Relaxed point defects in Gd2WO6 (P212121)

Each is one defect in a periodic cell, named by the atoms that it adds and removes. Nearby atoms may have rearranged, and its site needn't be the most stable one. Unless it was free, the lattice is the bulk crystal's, which may come from another functional.

One interstitial Ag atom (AgGd16O48W8, net moment 1 μB), relaxed in r2SCAN with the lattice free:
73
Lattice="5.2882 -9.1608 0.0006 -10.6139 -0.0216 0.039 -5.2701 0.011 -10.0444" pbc="T T T"
O -6.548 -8.311 -9.959
O -1.305 -8.267 -10.012
O -4.858 -1.354 -9.764
Gd -10.687 -3.648 -9.668
Gd -5.384 -3.563 -9.676
O -10.129 -1.418 -9.723
O -4.026 -8.131 -9.376
O -9.316 -8.111 -9.258
Gd -7.682 -6.486 -8.904
Gd -2.436 -6.55 -8.752
W -0.214 -9.15 -8.55
W -10.701 -0.042 -8.535
O -6.976 -1.322 -8.236
O -12.224 -1.151 -8.183
O -6.208 -4.965 -7.977
O -11.478 -5.038 -7.932
O -9.591 -3.322 -7.632
O -4.262 -3.342 -7.641
O -1.05 -7.905 -7.413
O -6.109 -7.775 -7.449
O -9.646 -0.451 -7.075
O -4.443 -0.51 -7.004
O -8.875 -5.796 -6.807
O -3.645 -5.846 -6.8
Ag -8.089 -8.219 -6.672
W -10.35 -4.641 -6.513
W -5.096 -4.637 -6.538
Gd -8.071 -2.02 -6.374
Gd -2.847 -2.054 -6.306
O -6.485 -3.578 -5.668
O -1.166 -3.544 -5.71
O -0.395 -5.993 -5.354
Gd -0.068 -8.262 -5.314
Gd -5.099 -8.209 -5.342
O -5.738 -6.008 -5.322
O -9.273 -3.771 -5.065
O -3.984 -3.776 -5.096
O -6.664 -0.897 -4.856
O -11.943 -0.772 -4.927
O -2.969 -7.778 -4.719
Gd -2.513 -5.523 -4.695
Gd -7.838 -5.53 -4.581
O -8.569 -7.717 -4.537
O -3.804 -1.06 -4.298
O -9.179 -0.987 -4.28
Gd -10.777 -2.563 -3.727
Gd -5.483 -2.586 -3.715
W 2.863 -9.119 -3.457
W -2.474 -9.157 -3.403
O -6.34 -7.876 -3.219
O -1.004 -7.96 -3.14
O -1.761 -4.078 -2.992
O -7.053 -4.119 -2.885
O -3.65 -5.84 -2.658
O 1.658 -5.808 -2.594
O -1.583 -1.228 -2.38
O -6.972 -1.282 -2.317
O -3.588 -8.689 -2.015
O 1.748 -8.739 -2.038
O -9.623 -3.316 -1.772
O -4.322 -3.331 -1.811
W -2.868 -4.51 -1.586
W -8.186 -4.503 -1.463
Gd 0.219 -7.152 -1.306
Gd -5.155 -7.137 -1.252
O -1.434 -5.59 -0.76
O -6.753 -5.572 -0.625
O -2.234 -3.186 -0.326
Gd -8.069 -0.907 -0.253
Gd -2.701 -0.945 -0.301
O -7.554 -3.147 -0.225
O -3.968 -5.394 -0.115
O 1.334 -5.357 -0.065

One interstitial Co atom (CoGd16O48W8, net moment 1 μB), relaxed in r2SCAN with the lattice free:
73
Lattice="-5.3303 -9.1426 -0.0284 -5.3144 9.1333 0.013 5.3079 -0.018 -10.0091" pbc="T T T"
O 3.996 0.802 -9.952
O -1.295 0.827 -9.924
Gd -0.15 -3.628 -9.705
O 0.431 -1.421 -9.701
Gd -0.095 5.507 -9.718
O 0.416 7.729 -9.727
O -4.118 1.007 -9.357
O 1.221 1 -9.343
Gd -2.47 2.545 -8.742
Gd 2.85 2.555 -8.746
W -5.559 -0.071 -8.522
W -0.175 -0.04 -8.488
O -1.642 -1.241 -8.218
O -1.662 7.865 -8.214
O -0.914 -5.047 -8.008
O -0.902 4.107 -7.975
O -4.31 -3.325 -7.693
O 1.001 -3.336 -7.677
O -1.03 -7.896 -7.432
O -0.987 1.26 -7.39
O -4.417 -0.459 -7.118
O 0.922 -0.455 -7.054
O -3.673 3.28 -6.827
O 1.656 3.289 -6.834
W 0.199 -4.646 -6.583
W 0.224 4.517 -6.572
Gd -2.849 -2.005 -6.363
Gd -2.842 7.09 -6.287
O -1.237 -3.566 -5.771
O -1.188 5.58 -5.734
Gd -5.193 0.95 -5.389
Gd 0.102 0.961 -5.359
O -5.779 3.144 -5.346
O -0.397 3.169 -5.306
O -3.992 -3.763 -5.154
O -4.036 5.349 -5.127
O -6.644 -0.821 -4.957
O -1.349 -0.806 -4.971
O -3.105 -7.801 -4.734
Gd -2.587 -5.567 -4.701
O -3.067 1.435 -4.721
Gd -2.524 3.652 -4.683
O -3.85 -0.999 -4.386
O 1.481 -1.186 -4.254
Gd -5.43 -2.569 -3.774
Gd -0.352 -2.608 -3.806
W -7.719 0.005 -3.5
W -2.453 0.061 -3.513
O -6.279 1.246 -3.239
O -0.978 1.22 -3.216
O -1.8 -4.174 -2.999
O -1.714 5.113 -3.001
Co -2.949 6.738 -2.892
O -3.702 -5.84 -2.656
O -3.637 3.355 -2.656
O -1.704 -1.286 -2.429
O -6.787 -1.251 -2.273
O -8.831 0.436 -2.08
O -3.56 0.465 -2.092
O -4.415 5.849 -1.894
O -4.313 -3.311 -1.816
W -2.891 -4.539 -1.543
W -2.849 4.608 -1.5
Gd -5.112 -7.156 -1.332
Gd -5.135 2.013 -1.332
O -6.734 -5.579 -0.752
O -6.781 3.534 -0.707
O -2.217 -3.166 -0.352
Gd -2.769 -0.953 -0.378
Gd -8.067 -0.904 -0.301
O -7.649 -3.187 -0.234
O -3.98 -5.382 -0.107
O -3.987 3.733 -0.095

One interstitial Cl atom (ClGd16O48W8, net moment 1 μB), relaxed in r2SCAN with the lattice free:
73
Lattice="5.2611 -9.1603 -0.0086 -10.5948 -0.0417 -0.0416 5.2577 -0.0109 -10.0673" pbc="T T T"
O 3.938 -8.304 -10.026
O 9.23 -8.334 -10.014
Gd -0.183 -3.617 -9.791
Gd 5.132 -3.629 -9.774
O 0.365 -1.372 -9.828
O 5.707 -1.405 -9.822
O 1.149 -8.161 -9.438
O 6.468 -8.132 -9.415
Gd 2.777 -6.589 -8.854
Gd 8.09 -6.551 -8.758
W -5.526 -0.096 -8.616
W -0.218 -0.028 -8.562
O 3.643 -1.283 -8.307
O -1.661 -1.238 -8.278
O -0.949 -4.971 -8.041
O 4.305 -5.013 -8.038
O -4.354 -3.354 -7.755
O 1.003 -3.298 -7.792
O -1.086 -7.993 -7.51
O 4.247 -7.882 -7.477
O -4.406 -0.507 -7.188
O 0.902 -0.446 -7.153
O 6.877 -5.816 -6.871
O 1.586 -5.835 -6.832
W 0.243 -4.544 -6.698
W 5.428 -4.598 -6.63
Gd -2.851 -2.043 -6.37
Gd 2.478 -1.977 -6.349
O -0.779 -6.189 -5.802
O -1.173 -3.592 -5.75
O 4.054 -3.57 -5.741
Gd 0.062 -8.328 -5.441
Gd 5.361 -8.222 -5.418
O 4.848 -5.981 -5.355
O -4.048 -3.76 -5.223
O 1.333 -3.729 -5.248
O -6.658 -0.903 -5.022
O -1.354 -0.849 -4.993
O 2.167 -7.768 -4.758
O -3.146 -7.781 -4.716
Gd -2.704 -5.517 -4.731
Gd 2.761 -5.553 -4.639
O -3.848 -1.063 -4.412
O 1.411 -1.044 -4.389
Gd -5.502 -2.589 -3.778
Gd -0.201 -2.627 -3.778
Cl -0.103 -5.619 -3.675
W -2.525 -9.191 -3.536
W 2.833 -9.144 -3.547
O -0.993 -8.182 -3.256
O 4.264 -7.921 -3.285
O 3.52 -4.08 -2.962
O -2.086 -3.852 -3.046
O -3.67 -5.868 -2.645
O 2.096 -6.094 -2.407
O -7.075 -1.401 -2.448
O -1.588 -1.233 -2.416
O 1.669 -8.809 -2.144
O -3.605 -8.737 -2.112
O 0.957 -3.488 -1.877
O -4.452 -3.364 -1.804
W -2.92 -4.498 -1.568
W 2.49 -4.535 -1.492
Gd -5.146 -7.151 -1.346
Gd 0.215 -7.166 -1.331
O -1.462 -5.552 -0.806
O -6.668 -5.548 -0.602
Gd -8.018 -0.932 -0.376
Gd -2.746 -0.923 -0.383
O -7.581 -3.176 -0.303
O -2.278 -3.152 -0.334
O -3.982 -5.401 -0.091
O 1.318 -5.39 -0.061

One interstitial H atom (Gd16HO48W8, net moment 1 μB), relaxed in r2SCAN with the lattice free:
73
Lattice="-5.3097 -9.1541 0.0074 -5.2883 9.1418 -0.0022 -5.2942 -0.0011 -10.0148" pbc="T T T"
O -11.895 0.826 -9.861
O -6.573 0.823 -9.949
O -10.154 -1.419 -9.801
Gd -10.731 -3.63 -9.685
Gd -10.701 5.509 -9.687
O -10.166 7.73 -9.723
O -9.313 1.004 -9.425
O -14.679 1.015 -9.345
Gd -13.077 2.604 -8.793
Gd -7.775 2.539 -8.749
W -10.767 -0.138 -8.531
W -5.495 -0.037 -8.496
O -12.302 -1.298 -8.216
O -6.943 -1.239 -8.215
O -11.471 4.064 -7.968
O -11.507 -5.028 -7.95
O -9.615 -3.283 -7.643
O -9.592 5.811 -7.65
O -6.293 1.261 -7.393
O -11.874 1.201 -7.208
O -9.688 -0.365 -7.062
O -4.352 -0.422 -7.087
O -8.928 -5.801 -6.846
H -12.631 0.732 -6.821
O -8.933 3.29 -6.814
W -10.376 -4.619 -6.553
W -10.374 4.5 -6.543
Gd -8.131 -1.994 -6.306
Gd -8.113 7.091 -6.338
O -6.502 -3.563 -5.722
O -6.484 5.578 -5.688
Gd -5.193 0.936 -5.356
Gd -10.411 0.952 -5.28
O -10.991 3.161 -5.288
O -5.661 3.169 -5.306
O -9.266 -3.746 -5.11
O -9.268 5.366 -5.108
O -11.911 -0.827 -4.965
O -6.616 -0.849 -4.921
O -8.355 -7.769 -4.772
Gd -7.844 -5.538 -4.678
O -8.281 1.395 -4.72
Gd -7.796 3.623 -4.679
O -3.83 -1.05 -4.354
O -9.135 -1.013 -4.324
Gd -10.767 -2.578 -3.738
Gd -5.476 -2.592 -3.744
W -7.696 0.025 -3.459
W -2.427 0.025 -3.526
O -6.297 -7.903 -3.216
O -6.254 1.216 -3.185
O -7.049 -4.137 -2.958
O -7.034 5.035 -2.959
O -8.93 3.298 -2.651
O -3.641 3.291 -2.647
O -6.925 -1.284 -2.368
O -6.909 7.882 -2.416
O -8.836 0.449 -2.071
O -3.549 0.443 -2.128
O -9.624 -3.352 -1.821
O -4.32 -3.337 -1.83
W -8.156 4.622 -1.556
W -8.171 -4.546 -1.544
Gd -5.124 -7.137 -1.302
Gd -5.081 1.983 -1.262
O -6.762 -5.607 -0.691
O -6.751 3.541 -0.708
Gd -2.734 -0.921 -0.378
O -7.553 -3.178 -0.32
O -2.247 -3.171 -0.309
Gd -8.063 -0.953 -0.317
O -3.99 -5.388 -0.107
O -3.964 3.755 -0.099

One interstitial B atom (BGd16O48W8, net moment 1 μB), relaxed in r2SCAN with the lattice free:
73
Lattice="-5.278 -9.1725 0.0882 -10.587 0.0178 -0.0172 5.2773 0.0968 -10.0848" pbc="T T T"
O -6.611 -8.283 -9.959
O -4.004 -5.515 -9.96
O -1.289 -8.349 -9.923
O 0.381 -1.381 -9.817
Gd -5.372 -3.677 -9.68
Gd -0.121 -3.602 -9.71
O -4.887 -1.407 -9.733
O -4.078 -8.167 -9.364
O -9.39 -8.095 -9.334
Gd -7.759 -6.537 -8.757
Gd -2.467 -6.622 -8.677
W -5.545 -0.01 -8.556
W -0.21 0.009 -8.597
O -1.689 -1.178 -8.305
O 3.582 -1.182 -8.268
O -0.923 -4.994 -7.95
O -6.227 -4.982 -7.936
O -4.289 -3.307 -7.651
O 0.995 -3.276 -7.687
O -6.283 -7.836 -7.422
O -0.993 -7.881 -7.342
O 0.89 -0.393 -7.184
O -4.406 -0.397 -7.144
O -8.907 -5.753 -6.834
O -3.689 -5.825 -6.773
W 0.223 -4.583 -6.572
W -5.104 -4.592 -6.528
Gd -8.136 -1.925 -6.353
Gd -2.832 -1.94 -6.41
O -6.46 -3.458 -5.695
O -1.211 -3.494 -5.734
Gd -5.171 -8.131 -5.385
Gd -10.485 -8.167 -5.297
O -10.959 -5.905 -5.319
O -5.779 -5.904 -5.262
O -9.277 -3.659 -5.163
O -3.942 -3.71 -5.11
O -1.38 -0.698 -5.029
O -6.655 -0.773 -4.919
O -3.019 -7.647 -4.771
Gd -2.484 -5.443 -4.658
O -8.385 -7.627 -4.59
Gd -7.897 -5.406 -4.632
O 1.331 -0.916 -4.533
O -3.847 -0.926 -4.422
Gd -0.242 -2.442 -3.856
Gd -5.328 -2.493 -3.803
W -13.12 -8.972 -3.54
W -7.7 -9.031 -3.45
O -11.506 -7.91 -3.167
O -6.237 -7.889 -3.157
O -7.187 -3.8 -2.996
O -1.665 -4.116 -2.896
O -3.603 -5.849 -2.612
O -9.113 -5.629 -2.578
B -7.881 -2.654 -2.61
O -7.138 -1.501 -2.463
O -1.684 -1.24 -2.473
O -9.187 -2.79 -2.225
O -14.09 -8.706 -2.006
O -8.812 -8.689 -2.013
O -4.264 -3.347 -1.807
W -2.812 -4.552 -1.509
Gd -10.441 -7.209 -1.274
W -8.237 -4.654 -1.281
Gd -5.094 -7.169 -1.186
O -12.021 -5.623 -0.645
O -6.761 -5.728 -0.501
Gd -2.767 -1.001 -0.4
O -7.494 -3.179 -0.295
O -2.175 -3.198 -0.287
Gd -8.115 -0.927 -0.312
O -3.938 -5.434 -0.056

One interstitial S atom (Gd16O48SW8), relaxed in r2SCAN with the lattice free:
73
Lattice="5.271 -9.186 -0.0089 -10.612 -0.0403 -0.0066 5.2997 0.007 -10.0416" pbc="T T T"
O 3.959 -8.32 -9.986
O 9.269 -8.338 -9.975
O 0.399 -1.374 -9.778
O 5.743 -1.389 -9.787
Gd -0.159 -3.627 -9.732
Gd 5.173 -3.614 -9.743
O 1.175 -8.164 -9.368
O 6.491 -8.138 -9.401
Gd 2.807 -6.6 -8.798
Gd 8.13 -6.561 -8.731
W 5.074 -9.195 -8.547
W -5.513 -0.07 -8.547
O 3.668 -1.255 -8.297
O -1.636 -1.221 -8.236
O -0.902 -5.008 -7.975
O 4.334 -5.01 -8.001
O -4.336 -3.335 -7.704
O 0.993 -3.305 -7.741
O -1.04 -7.998 -7.427
O 4.283 -7.881 -7.448
O -4.384 -0.503 -7.132
O 0.925 -0.408 -7.124
O 6.939 -5.778 -6.874
O 1.575 -5.86 -6.771
W 5.471 -4.582 -6.613
W 0.263 -4.535 -6.612
Gd -2.831 -2.026 -6.318
Gd 2.512 -1.923 -6.341
O -1.159 -3.601 -5.698
O 4.097 -3.56 -5.723
O -0.779 -6.166 -5.539
Gd 0.141 -8.345 -5.372
Gd 5.346 -8.246 -5.385
O 4.952 -5.969 -5.318
O 1.43 -3.601 -5.265
O -4.029 -3.726 -5.166
O -6.646 -0.867 -4.966
O -1.318 -0.892 -4.948
O 2.371 -7.849 -4.835
O -3.172 -7.792 -4.657
Gd -2.787 -5.536 -4.651
Gd 2.807 -5.53 -4.672
O -3.85 -1.036 -4.36
O 1.416 -1.015 -4.374
S 0.103 -5.84 -4.086
Gd -0.168 -2.647 -3.773
Gd -5.515 -2.572 -3.734
W -2.541 -9.204 -3.49
W 2.878 -9.164 -3.515
O -1.017 -8.196 -3.171
O 4.313 -7.957 -3.205
O -1.999 -3.966 -2.998
O 3.548 -4.112 -2.937
O -3.717 -5.868 -2.59
O 1.887 -5.998 -2.515
O -7.11 -1.413 -2.413
O -1.597 -1.268 -2.396
O -3.606 -8.753 -2.055
O 1.713 -8.767 -2.135
O 0.944 -3.463 -1.86
O -4.419 -3.351 -1.779
W -2.915 -4.511 -1.525
W 2.467 -4.532 -1.495
Gd -5.148 -7.18 -1.292
Gd 0.173 -7.181 -1.338
O -1.469 -5.586 -0.766
O -6.73 -5.598 -0.62
Gd -2.76 -0.925 -0.374
O -7.607 -3.192 -0.274
O -2.276 -3.164 -0.303
Gd -8.052 -0.941 -0.341
O -3.991 -5.406 -0.05
O 1.322 -5.403 -0.069

One interstitial F atom (FGd16O48W8, net moment 1 μB), relaxed in r2SCAN with the lattice free:
73
Lattice="5.2541 -9.1668 0.076 -10.5767 -0.0396 -0.024 5.2657 0.0894 -10.0395" pbc="T T T"
O 3.904 -8.342 -9.932
O 9.268 -8.175 -9.932
O 0.451 -1.379 -9.775
Gd -0.197 -3.58 -9.666
Gd 5.058 -3.632 -9.599
O 5.53 -1.326 -9.617
O 1.19 -8.03 -9.356
O 6.411 -8.087 -9.318
Gd 2.848 -6.514 -8.715
Gd 8.031 -6.51 -8.735
W -0.133 -9.026 -8.515
W -0.234 -0.043 -8.547
O -1.671 -1.268 -8.301
F 3.411 -2.999 -8.137
O 3.446 -0.756 -8.139
O -0.928 -5.089 -7.965
O 4.572 -5.243 -7.929
O -4.334 -3.329 -7.602
O 0.776 -3.23 -7.586
O -1.091 -7.883 -7.356
O 4.2 -7.929 -7.363
O -4.353 -0.364 -7.155
O 0.868 -0.451 -7.128
O -3.569 -5.845 -6.758
O 1.679 -5.733 -6.847
W 0.156 -4.64 -6.537
W 5.517 -4.649 -6.472
Gd 2.435 -2.092 -6.348
Gd -2.856 -2.049 -6.327
O -1.256 -3.604 -5.662
O 4.084 -3.635 -5.62
Gd 0.011 -8.283 -5.274
Gd 5.354 -8.242 -5.337
O -0.417 -6.045 -5.322
O 4.88 -6.025 -5.261
O -3.965 -3.795 -5.06
O 1.278 -3.779 -5.079
O -1.37 -0.83 -4.976
O -6.668 -0.912 -4.95
O -3.101 -7.835 -4.685
O 2.137 -7.765 -4.697
Gd -2.537 -5.594 -4.636
Gd 2.724 -5.545 -4.649
O -3.882 -1.043 -4.373
O 1.384 -1.036 -4.322
Gd -5.507 -2.639 -3.73
Gd -0.229 -2.617 -3.706
W 2.797 -9.121 -3.483
W -7.788 -0.035 -3.527
O -1.067 -7.983 -3.16
O 4.217 -7.88 -3.204
O -1.728 -4.23 -2.948
O 3.493 -4.149 -2.916
O -3.652 -5.896 -2.627
O 1.56 -5.838 -2.612
O -6.971 -1.319 -2.398
O -1.626 -1.21 -2.433
O -3.641 -8.791 -2.019
O 1.684 -8.727 -2.041
O -4.39 -3.432 -1.814
O 0.953 -3.299 -1.751
W -2.89 -4.54 -1.521
W 2.361 -4.546 -1.51
Gd -5.151 -7.113 -1.359
Gd 0.112 -7.194 -1.266
O -6.773 -5.623 -0.687
O -1.473 -5.606 -0.604
O -2.179 -3.084 -0.564
Gd -8.065 -1.033 -0.402
Gd -2.724 -0.872 -0.395
O -7.571 -3.223 -0.283
O -3.955 -5.391 -0.058
O 1.296 -5.437 -0.071

One interstitial N atom (Gd16NO48W8, net moment 1 μB), relaxed in r2SCAN with the lattice free:
73
Lattice="-5.2961 -9.1433 0.0489 -5.2856 9.1372 -0.03 -5.2731 0.0398 -10.0729" pbc="T T T"
O -6.57 0.911 -10.068
O -11.9 0.851 -9.991
O -10.16 -1.366 -9.814
O -10.177 7.758 -9.794
Gd -10.703 -3.573 -9.676
Gd -10.647 5.5 -9.714
O -9.369 1.038 -9.436
O -14.683 1.116 -9.449
Gd -13.018 2.604 -8.759
Gd -7.74 2.567 -8.815
W -10.768 -0.028 -8.55
W -5.406 0.03 -8.612
N -7.199 -1.11 -8.401
O -12.188 -1.247 -8.278
O -11.494 -5.025 -7.97
O -11.493 4.184 -7.969
O -9.507 5.801 -7.681
O -9.628 -3.281 -7.619
O -6.279 -1.62 -7.604
O -6.359 1.166 -7.453
O -11.548 1.303 -7.465
O -4.129 -0.18 -7.203
O -9.677 -0.434 -7.123
O -8.922 -5.774 -6.818
O -8.935 3.299 -6.845
W -10.402 -4.618 -6.538
W -10.344 4.532 -6.55
Gd -8.122 7.193 -6.417
Gd -8.194 -2.049 -6.214
O -6.499 5.596 -5.729
O -6.497 -3.58 -5.628
Gd -5.179 0.915 -5.453
Gd -10.457 0.958 -5.417
O -5.734 3.134 -5.399
O -10.98 3.159 -5.337
O -9.294 -3.764 -5.064
O -9.259 5.402 -5.13
O -11.922 -0.79 -4.98
O -6.641 -0.815 -4.905
O -8.373 -7.696 -4.73
Gd -7.812 -5.493 -4.656
O -8.365 1.41 -4.724
Gd -7.82 3.63 -4.671
O -3.864 -0.995 -4.432
O -9.157 -1.022 -4.33
Gd -10.792 -2.562 -3.698
Gd -5.467 -2.548 -3.721
W -2.442 0.087 -3.587
W -7.724 0.069 -3.488
O -6.305 -7.861 -3.224
O -6.315 1.287 -3.214
O -7.017 -4.113 -2.908
O -6.995 4.992 -2.947
O -3.65 3.32 -2.661
O -8.931 3.342 -2.637
O -6.956 7.904 -2.498
O -6.928 -1.242 -2.375
O -3.597 0.469 -2.179
O -8.869 0.434 -2.078
O -9.593 -3.318 -1.778
O -4.272 -3.276 -1.786
W -8.152 -4.528 -1.516
W -8.135 4.645 -1.519
Gd -5.125 -7.093 -1.311
Gd -5.131 2.008 -1.305
O -6.736 -5.565 -0.653
O -6.73 3.561 -0.65
Gd -2.802 -0.893 -0.492
Gd -8.04 -0.953 -0.369
O -7.55 -3.163 -0.26
O -2.168 -3.11 -0.321
O -3.949 -5.341 -0.056
O -3.951 3.724 -0.111

One interstitial C atom (CGd16O48W8), relaxed in r2SCAN with the lattice free:
73
Lattice="5.2236 -9.1276 0.0033 -10.5893 -0.0818 0.0789 -5.2202 0.0056 -10.0687" pbc="T T T"
O -6.523 -8.376 -9.932
Gd -5.298 -3.679 -9.693
O -9.958 -1.448 -9.71
O -4.807 -1.383 -9.712
Gd -10.671 -3.614 -9.59
O -9.271 -8.078 -9.449
O -4.019 -8.14 -9.359
Gd -2.452 -6.543 -8.792
Gd -7.688 -6.611 -8.685
W -0.088 -9.008 -8.609
W -10.641 -0.121 -8.494
O -7.374 -2.21 -8.171
O -12.063 -1.344 -8.231
C -6.586 -1.298 -8.177
O -11.46 -5.147 -7.93
O -6.154 -5.027 -7.947
O -4.329 -3.259 -7.602
O -9.736 -3.32 -7.459
O -1.125 -7.991 -7.44
O -6.226 -7.932 -7.392
O -9.531 -0.494 -7.055
O -4.037 -0.14 -7.148
O -3.609 -5.778 -6.827
O -8.897 -5.811 -6.748
W -10.438 -4.737 -6.454
W -5.07 -4.623 -6.503
Gd -2.834 -1.937 -6.378
Gd -8.292 -2.208 -5.974
O -1.239 -3.586 -5.677
O -6.517 -3.63 -5.606
Gd 0.04 -8.298 -5.415
O -0.493 -6.073 -5.397
Gd -5.2 -8.273 -5.335
O -5.67 -6.032 -5.306
O -3.982 -3.75 -5.075
O -9.34 -3.911 -4.914
O -11.932 -0.867 -4.892
O -6.658 -0.904 -4.865
O -3.102 -7.794 -4.684
O -8.484 -7.772 -4.634
Gd -7.801 -5.614 -4.592
Gd -2.566 -5.548 -4.632
O -3.849 -1.019 -4.367
O -9.192 -1.089 -4.189
Gd -5.438 -2.601 -3.669
Gd -10.85 -2.677 -3.579
W 2.798 -9.036 -3.545
W -2.474 -9.111 -3.415
O -6.375 -7.876 -3.202
O -1.055 -7.907 -3.153
O -1.738 -4.205 -2.934
O -7.051 -4.137 -2.886
O -3.666 -5.831 -2.59
O 1.661 -5.822 -2.608
O -1.598 -1.181 -2.415
O -6.906 -1.29 -2.309
O 1.676 -8.686 -2.099
O -3.61 -8.714 -2.019
O 0.967 -3.313 -1.789
O -4.33 -3.352 -1.733
W -8.146 -4.573 -1.478
W -2.866 -4.521 -1.467
Gd -5.123 -7.097 -1.279
Gd 0.149 -7.142 -1.256
O -6.738 -5.57 -0.609
O -1.475 -5.623 -0.599
O -2.076 -3.09 -0.495
Gd -2.659 -0.84 -0.391
Gd -8.028 -0.962 -0.291
O -7.578 -3.198 -0.2
O 1.321 -5.4 -0.086
O 3.983 -8.157 -0.005
O -3.942 -5.323 0.007

One interstitial Mg atom (Gd16MgO48W8), relaxed in r2SCAN with the lattice free:
73
Lattice="-5.2401 -9.173 0.0371 -10.5885 0.0625 -0.0529 5.2441 0.0383 -9.9778" pbc="T T T"
O -6.632 -8.333 -9.894
O -1.337 -8.309 -9.777
Gd -5.422 -3.639 -9.702
Gd -0.094 -3.637 -9.733
O 0.342 -1.383 -9.702
O -4.981 -1.362 -9.648
O -4.127 -8.123 -9.281
O -9.374 -8.135 -9.199
Gd -7.736 -6.526 -8.711
Gd -2.565 -6.634 -8.569
W -0.312 -0.016 -8.484
W -5.577 -0.001 -8.413
O -1.76 -1.191 -8.188
O 3.515 -1.195 -8.137
O -0.95 -5.055 -8.013
O -6.199 -5.035 -7.844
O -4.233 -3.334 -7.588
O 0.92 -3.274 -7.642
O -6.304 -7.837 -7.345
O -0.994 -7.893 -7.244
O 0.811 -0.392 -7.054
O -4.49 -0.458 -7.005
O -8.982 -5.709 -6.889
O -3.764 -5.904 -6.682
W 0.123 -4.579 -6.578
W -5.1 -4.519 -6.471
Gd -8.226 -1.892 -6.315
Gd -2.837 -1.942 -6.231
O -6.497 -3.4 -5.782
O -1.289 -3.582 -5.728
Gd -10.428 -8.121 -5.294
Gd -5.197 -8.084 -5.33
O -10.957 -5.886 -5.322
O -9.363 -3.62 -5.176
O -5.744 -5.804 -4.987
O -4.011 -3.719 -4.996
O -6.676 -0.7 -4.96
O -1.332 -0.756 -4.905
Gd -8.018 -5.406 -4.753
O -3.056 -7.769 -4.673
O -8.265 -7.682 -4.681
Gd -2.514 -5.551 -4.633
O 1.423 -1.012 -4.29
O -3.857 -0.912 -4.331
Gd -5.542 -2.336 -3.766
Gd -0.16 -2.571 -3.593
W -13.025 -9.037 -3.479
W -7.645 -9.049 -3.43
O -11.58 -7.817 -3.205
O -7.066 -4.006 -3.165
O -6.196 -7.888 -3.119
Mg -5.458 -5.162 -2.979
O -1.699 -4.223 -2.928
O -3.72 -5.971 -2.673
O -9.018 -5.747 -2.673
O -6.933 -1.151 -2.405
O -1.682 -1.243 -2.374
O -14.128 -8.744 -2.027
O -8.781 -8.666 -2.026
O -4.462 -3.548 -1.96
O -9.647 -3.184 -1.786
W -8.13 -4.524 -1.556
W -2.789 -4.582 -1.495
Gd -10.367 -7.122 -1.265
Gd -4.99 -7.319 -1.078
O -6.468 -5.573 -1.138
O -11.898 -5.56 -0.612
Gd -8.087 -1.004 -0.383
O -7.452 -3.198 -0.343
Gd -2.758 -0.947 -0.327
O -2.287 -3.194 -0.234
O -3.883 -5.489 -0.062
O -9.122 -5.449 -0.04
